Relaxed structures: R-3m PdCoO2(01-12) on Im-3m Na(110)

3 cells of PdCoO2(01-12) on 4 of Na(110), with [01-1-1] along [1-10]; the film is strained by −1.0% and −3.5% in the plane and +2.4% along its normal. The learned potential PET-MAD placed the film on the substrate, for up to three pairs of terminations. DFT then relaxed up to 6 Å on each side of the interface, with the rest of the substrate held and the rest of the film rigid, and the same atoms of each slab alone.

The interface (15 Co, 16 Na, 30 O and 15 Pd atoms), relaxed in r2SCAN+rVV10:
76
Lattice="-4.8305 3.4157 0 -4.8305 -6.8314 0 0 0 35.84" pbc="T T F"
Na -8.452 -1.709 7.139
Na -4.829 -1.709 7.139
Na -6.037 1.706 7.139
Na -2.414 1.706 7.139
Na -6.037 -3.421 10.094
Na -7.245 -0.005 10.094
Na -3.622 -0.005 10.094
Na -4.83 3.41 10.094
Na -1.338 -1.59 12.907
Na -4.956 -1.557 13.133
Na -2.571 1.814 13.131
Na -3.75 -5.003 13.177
Na -2.563 -2.737 16.055
Na -0.622 0.005 16.056
Na -6.127 -3.295 16.184
Na -4.058 0.373 16.209
O -5.779 1.6 17.606
O -9.055 -2.895 17.808
O -7.464 -0.642 17.81
Pd -2.516 -0.706 18.393
Pd -5.78 -5.227 18.483
Pd -4.174 -2.953 18.483
Co -7.472 -2.325 18.523
Co -5.816 -0.097 18.463
Co -4.189 2.201 18.461
O -4.074 0.395 19.032
O -7.326 -4.128 19.081
O -5.724 -1.861 19.082
O -7.847 -2.06 20.332
O -6.226 0.222 20.291
O -4.627 2.483 20.29
Pd -4.54 -4.398 20.906
Co -7.764 -3.832 20.894
Pd -2.916 -2.123 20.897
Co -6.149 -1.547 20.895
Pd -1.313 0.144 20.897
Co -4.53 0.718 20.872
O -6.069 -3.317 21.49
O -4.451 -1.044 21.486
O -2.841 1.231 21.486
O -8.206 -3.516 22.706
O -6.594 -1.235 22.707
O -4.984 1.04 22.693
Pd -4.9 -5.853 23.297
Pd -3.29 -3.576 23.297
Co -6.508 -3.005 23.298
Pd -1.68 -1.298 23.297
Co -4.898 -0.728 23.298
Co -3.288 1.549 23.298
O -6.422 -4.774 23.891
O -4.812 -2.496 23.891
O -3.202 -0.219 23.891
O -6.954 -2.689 25.103
O -5.344 -0.412 25.103
O -3.734 1.865 25.103
Pd -3.65 -5.024 25.687
Co -6.874 -4.454 25.711
Pd -2.04 -2.747 25.687
Co -5.264 -2.177 25.711
Pd -0.43 -0.469 25.687
Co -3.653 0.1 25.711
O -5.179 -3.944 26.293
O -3.569 -1.666 26.293
O -1.959 0.611 26.293
O -7.299 -4.15 27.541
O -5.689 -1.873 27.541
O -4.079 0.404 27.541
Pd -8.865 -3.044 28.046
Pd -7.255 -0.766 28.046
Pd -5.645 1.511 28.046
Co -5.542 -3.686 28.088
Co -3.932 -1.408 28.088
Co -2.322 0.869 28.088
O -5.536 -5.398 28.714
O -3.926 -3.121 28.714
O -2.316 -0.844 28.714

The strained slab of R-3m PdCoO2(01-12) alone (15 Co, 30 O and 15 Pd atoms), relaxed in r2SCAN+rVV10:
60
Lattice="-4.8305 3.4157 0 -4.8305 -6.8314 0 0 0 24" pbc="T T F"
O -9.098 -2.878 6.599
O -7.488 -0.601 6.599
O -5.878 1.676 6.599
Pd -5.775 -5.229 7.232
Pd -4.165 -2.951 7.232
Co -7.472 -2.321 7.21
Pd -2.554 -0.674 7.233
Co -5.862 -0.044 7.21
Co -4.251 2.234 7.21
O -7.332 -4.127 7.769
O -5.722 -1.85 7.769
O -4.112 0.427 7.769
O -7.845 -2.057 9.007
O -6.235 0.221 9.007
O -4.624 2.498 9.007
Pd -4.538 -4.395 9.601
Co -7.758 -3.826 9.584
Pd -2.928 -2.118 9.601
Co -6.148 -1.549 9.584
Pd -1.318 0.16 9.601
Co -4.537 0.728 9.584
O -6.062 -3.317 10.186
O -4.452 -1.04 10.186
O -2.842 1.238 10.186
O -8.205 -3.51 11.404
O -6.595 -1.232 11.404
O -4.984 1.045 11.404
Pd -4.901 -5.848 11.997
Pd -3.291 -3.571 11.997
Co -6.509 -3 11.997
Pd -1.68 -1.293 11.997
Co -4.899 -0.723 11.997
Co -3.288 1.554 11.997
O -6.423 -4.769 12.591
O -4.813 -2.491 12.591
O -3.203 -0.214 12.591
O -6.955 -2.684 13.803
O -5.344 -0.407 13.803
O -3.734 1.87 13.803
Pd -3.651 -5.019 14.386
Co -6.874 -4.449 14.41
Pd -2.041 -2.742 14.386
Co -5.264 -2.172 14.41
Pd -0.43 -0.464 14.386
Co -3.654 0.105 14.41
O -5.179 -3.939 14.992
O -3.569 -1.661 14.992
O -1.959 0.616 14.992
O -7.3 -4.145 16.24
O -5.689 -1.868 16.24
O -4.079 0.409 16.24
Pd -8.866 -3.039 16.746
Pd -7.255 -0.761 16.746
Pd -5.645 1.516 16.746
Co -5.543 -3.681 16.787
Co -3.932 -1.403 16.787
Co -2.322 0.874 16.787
O -5.537 -5.393 17.414
O -3.926 -3.116 17.414
O -2.316 -0.839 17.414
